Relaxed structures: Ca2CoCuN2

One point defect at a time was put into Ca2CoCuN2: N vacancy (next to 2 Co); Cu-on-Ca antisite; Co vacancy. The perfect cell has 24 atoms. Its lattice was held, and the atoms relaxed.

Ca2CoCuN2 (Pmmm), spin-polarized, relaxed in r2SCAN:
{"group": "Pmmm", "cell": {"a": 3.539, "b": 3.693, "c": 6.899}, "sites": [["Ca", "2q", 0, 0, 0.248], ["Co", "1h", 0.5, 0.5, 0.5], ["Cu", "1f", 0.5, 0.5, 0], ["N", "1b", 0.5, 0, 0], ["N", "1g", 0, 0.5, 0.5]]}

A neutral N vacancy (next to 2 Co) in Ca2CoCuN2 (Pmmm), 24-atom cell, spin-polarized, relaxed in r2SCAN:
{"group": "Immm", "cell": {"a": 7.078, "b": 7.387, "c": 13.797}, "sites": [["Ca", "8l", 0, 0.2493, 0.3749], ["Ca", "8l", 0, 0.257, 0.1292], ["Co", "4e", 0.2405, 0, 0], ["Co", "4f", 0.2496, 0.5, 0], ["Cu", "8m", 0.247, 0, 0.2463], ["N", "2b", 0, 0.5, 0.5], ["N", "2c", 0, 0, 0.5], ["N", "2d", 0, 0.5, 0], ["N", "8k", 0.25, 0.25, 0.25]]}

A neutral N vacancy (next to 2 Co) in Ca2CoCuN2 (Pmmm), 24-atom cell, spin-polarized, relaxed in PBEsol:
{"group": "Immm", "cell": {"a": 6.953, "b": 7.328, "c": 13.739}, "sites": [["Ca", "8l", 0, 0.2489, 0.1254], ["Ca", "8l", 0, 0.2541, 0.3735], ["Co", "4e", 0.2498, 0.5, 0.5], ["Co", "4f", 0.2487, 0.5, 0], ["Cu", "8m", 0.2481, 0, 0.2527], ["N", "2a", 0, 0, 0], ["N", "2b", 0, 0.5, 0.5], ["N", "2d", 0, 0.5, 0], ["N", "8k", 0.25, 0.25, 0.25]]}

A neutral Cu-on-Ca antisite in Ca2CoCuN2 (Pmmm), 24-atom cell, spin-polarized, relaxed in r2SCAN:
24
Lattice="-7.0778 0 0 0 -7.3867 0 3.5389 3.6934 6.8987" pbc="T T T"
N -5.285 -3.693 0.049
N -1.793 -3.694 0.049
N -5.303 0.002 0.02
N -1.775 -0.002 0.02
Cu -5.277 -5.54 0.07
Cu -1.802 -5.542 0.07
Cu -5.276 -1.845 0.07
Cu -1.801 -1.846 0.07
Cu -3.539 -3.693 0.994
Ca 0 0 1.709
Ca 0 -3.693 1.76
Ca -3.539 0 1.759
N 0.004 -5.515 3.428
N -0.004 -1.872 3.428
Co -1.783 -1.843 3.466
Co 1.779 -1.844 3.467
Co -5.295 1.843 3.466
Co -1.779 1.844 3.467
N -3.538 -1.783 3.55
N -3.54 1.783 3.55
Ca -3.539 -3.693 5.14
Ca 0 0 5.13
Ca 0 -3.693 5.214
Ca -3.539 0 5.239

A neutral Cu-on-Ca antisite in Ca2CoCuN2 (Pmmm), 24-atom cell, spin-polarized, relaxed in PBEsol:
24
Lattice="-6.9526 0 0 0 -7.3277 0 3.4763 3.6638 6.8696" pbc="T T T"
N -5.209 0 0.014
N -1.743 0 0.014
Cu -5.193 -5.498 0.068
Cu -1.759 -5.498 0.068
N -5.182 -3.664 0.068
N -1.77 -3.664 0.068
Cu -5.194 -1.83 0.068
Cu -1.759 -1.83 0.068
Cu -3.476 -3.664 1.059
Ca 0 0 1.723
Ca 0 -3.664 1.773
Ca -3.476 0 1.754
N 0 -5.485 3.434
Co -5.203 -1.827 3.447
Co -1.749 -1.827 3.447
N 0 -1.843 3.434
Co -5.203 1.827 3.447
Co -1.749 1.827 3.447
N -3.476 -1.798 3.486
N -3.476 1.798 3.486
Ca -3.476 -3.664 5.105
Ca 0 0 5.108
Ca 0 -3.664 5.171
Ca -3.476 0 5.201

A neutral Co vacancy in Ca2CoCuN2 (Pmmm), 24-atom cell, spin-polarized, relaxed in r2SCAN:
{"group": "Immm", "cell": {"a": 7.078, "b": 7.387, "c": 13.797}, "sites": [["Ca", "16o", 0.2464, 0.2432, 0.1241], ["Co", "2b", 0, 0.5, 0.5], ["Co", "2c", 0, 0, 0.5], ["Co", "2d", 0, 0.5, 0], ["Cu", "4i", 0, 0, 0.258], ["Cu", "4j", 0, 0.5, 0.2512], ["N", "4e", 0.2471, 0.5, 0.5], ["N", "4f", 0.2491, 0.5, 0], ["N", "8l", 0, 0.2493, 0.2499]]}

A neutral Co vacancy in Ca2CoCuN2 (Pmmm), 24-atom cell, spin-polarized, relaxed in PBEsol:
{"group": "Immm", "cell": {"a": 6.953, "b": 7.328, "c": 13.739}, "sites": [["Ca", "16o", 0.2491, 0.257, 0.1236], ["Co", "2a", 0, 0, 0], ["Co", "2b", 0, 0.5, 0.5], ["Co", "2d", 0, 0.5, 0], ["Cu", "4i", 0, 0, 0.2445], ["Cu", "4j", 0, 0.5, 0.2531], ["N", "4e", 0.2495, 0.5, 0.5], ["N", "4f", 0.2443, 0.5, 0], ["N", "8l", 0, 0.2492, 0.2514]]}
